Relaxed surfaces of HoCu4Ag (F-43m)

Miller indices refer to the conventional cell with roughly a = 7.1 Å. A slab's termination, or an adsorbate's site, needn't be the most stable one. Unless it was free, the lattice is the bulk crystal's, which may come from another functional.

A (111) slab (2 Ag, 8 Cu and 2 Ho atoms), relaxed in RPBE with the first 6 atoms held:
12
Lattice="5.1126 0 0 -2.5563 4.4276 0 0 0 22.1195" pbc="T T F"
Cu 0 1.451 6.516
Cu -1.299 3.702 6.516
Cu 1.299 3.702 6.516
Ag 2.556 1.476 7.982
Cu 0 2.952 8.492
Ho 0 0 9.025
Cu 2.556 0.003 10.597
Cu 1.28 2.213 10.597
Cu 3.832 2.213 10.597
Ag 0 0 12.124
Cu 2.556 1.476 12.64
Ho 0 2.952 13.085

A (111) slab (2 Ag, 8 Cu and 2 Ho atoms), relaxed in RPBE with the first 6 atoms held:
12
Lattice="5.1126 0 0 -2.5563 4.4276 0 0 0 22.1195" pbc="T T F"
Ho 0 2.952 6.539
Cu 2.556 1.476 6.978
Ag 0 0 7.496
Cu 2.556 0.011 9.025
Cu 1.288 2.208 9.025
Cu 3.825 2.208 9.025
Ho 0 0 10.588
Cu 0 2.952 11.109
Ag 2.556 1.476 11.817
Cu 0 1.454 13.103
Cu -1.297 3.7 13.103
Cu 1.297 3.7 13.103

A (111) slab with H added as an adsorbate (2 Ag, 8 Cu, 1 H and 2 Ho atoms), relaxed in RPBE with the first 6 atoms held:
13
Lattice="5.1126 0 0 -2.5563 4.4276 0 0 0 22.1195" pbc="T T F"
Cu 0 1.451 6.516
Cu -1.299 3.702 6.516
Cu 1.299 3.702 6.516
Ag 2.556 1.476 7.982
Cu 0 2.952 8.492
Ho 0 0 9.025
Cu 2.547 0.007 10.612
Cu 1.292 2.206 10.566
Cu 3.824 2.219 10.612
Ag 0.001 0 12.007
Cu 2.553 1.478 12.661
Ho 0.076 2.908 13.06
H 1.934 1.835 14.097

A (111) slab with H added as an adsorbate (2 Ag, 8 Cu, 1 H and 2 Ho atoms), relaxed in RPBE with the first 6 atoms held:
13
Lattice="5.1126 0 0 -2.5563 4.4276 0 0 0 22.1195" pbc="T T F"
Cu 0 1.451 6.516
Cu -1.299 3.702 6.516
Cu 1.299 3.702 6.516
Ag 2.556 1.476 7.982
Cu 0 2.952 8.492
Ho 0 0 9.025
Cu 2.547 0.011 10.586
Cu 1.283 2.201 10.586
Cu 3.832 2.212 10.63
Ag 2.548 4.423 12.02
Cu 2.562 1.479 12.655
Ho 0.039 2.975 13.071
H 2.014 1.163 14.11

A (111) slab with H added as an adsorbate (2 Ag, 8 Cu, 1 H and 2 Ho atoms), relaxed in RPBE with the first 6 atoms held:
13
Lattice="5.1126 0 0 -2.5563 4.4276 0 0 0 22.1195" pbc="T T F"
Cu 0 1.451 6.516
Cu -1.299 3.702 6.516
Cu 1.299 3.702 6.516
Ag 2.556 1.476 7.982
Cu 0 2.952 8.492
Ho 0 0 9.025
Cu 2.556 0.009 10.598
Cu 1.286 2.209 10.598
Cu 3.827 2.209 10.598
Ag 0 0 12.009
Cu 2.556 1.476 12.651
Ho 0 2.952 13.057
H 2.556 1.476 14.216
